Relaxed crystal structures

Pt3Cu5 (P63/mmc), relaxed in r2SCAN:
{"group": "P6_3/mmc", "cell": {"a": 5.354, "c": 8.482}, "sites": [["Cu", "2a", 0, 0, 0], ["Cu", "2c", "1/3", "2/3", 0.25], ["Pt", "6g", 0.5, 0, 0], ["Cu", "6h", 0.8368, 0.6736, 0.25]]}

Pt3Cu4Zn (P63/mmc), relaxed in r2SCAN:
{"group": "P6_3/mmc", "cell": {"a": 5.405, "c": 8.467}, "sites": [["Zn", "2a", 0, 0, 0], ["Cu", "2c", "1/3", "2/3", 0.25], ["Pt", "6g", 0.5, 0, 0], ["Cu", "6h", 0.8349, 0.6698, 0.25]]}

Pd3Pt3Sn2 (P63/mmc), relaxed in r2SCAN:
{"group": "P6_3/mmc", "cell": {"a": 5.663, "c": 9.323}, "sites": [["Sn", "2a", 0, 0, 0], ["Sn", "2c", "1/3", "2/3", 0.25], ["Pt", "6g", 0.5, 0, 0], ["Pd", "6h", 0.831, 0.662, 0.25]]}

Pt4Sn3Sb (P63/mmc), relaxed in r2SCAN:
{"group": "P6_3/mmc", "cell": {"a": 8.304, "c": 5.471}, "sites": [["Pt", "2a", 0, 0, 0], ["Sb", "2c", "1/3", "2/3", 0.25], ["Pt", "6g", 0.5, 0, 0], ["Sn", "6h", 0.8344, 0.6688, 0.25]]}

Pt4SnSb3 (P63/mmc), relaxed in r2SCAN:
{"group": "P6_3/mmc", "cell": {"a": 8.335, "c": 5.516}, "sites": [["Pt", "2a", 0, 0, 0], ["Sn", "2c", "1/3", "2/3", 0.25], ["Pt", "6g", 0.5, 0, 0], ["Sb", "6h", 0.8324, 0.6648, 0.25]]}

Pt4PbSb3 (P63/mmc), relaxed in revTPSS:
{"group": "P6_3/mmc", "cell": {"a": 8.45, "c": 5.478}, "sites": [["Pt", "2a", 0, 0, 0], ["Pb", "2c", "1/3", "2/3", 0.25], ["Pt", "6g", 0.5, 0, 0], ["Sb", "6h", 0.8332, 0.6664, 0.25]]}

Pt4Sn3Ge (P63/mmc), relaxed in r2SCAN:
{"group": "P6_3/mmc", "cell": {"a": 8.157, "c": 5.45}, "sites": [["Pt", "2a", 0, 0, 0], ["Ge", "2c", "1/3", "2/3", 0.25], ["Pt", "6g", 0.5, 0, 0], ["Sn", "6h", 0.8327, 0.6654, 0.25]]}

Pt4InSb3 (P63/mmc), relaxed in revTPSS:
{"group": "P6_3/mmc", "cell": {"a": 8.333, "c": 5.462}, "sites": [["Pt", "2a", 0, 0, 0], ["In", "2c", "1/3", "2/3", 0.25], ["Pt", "6g", 0.5, 0, 0], ["Sb", "6h", 0.8318, 0.6636, 0.25]]}
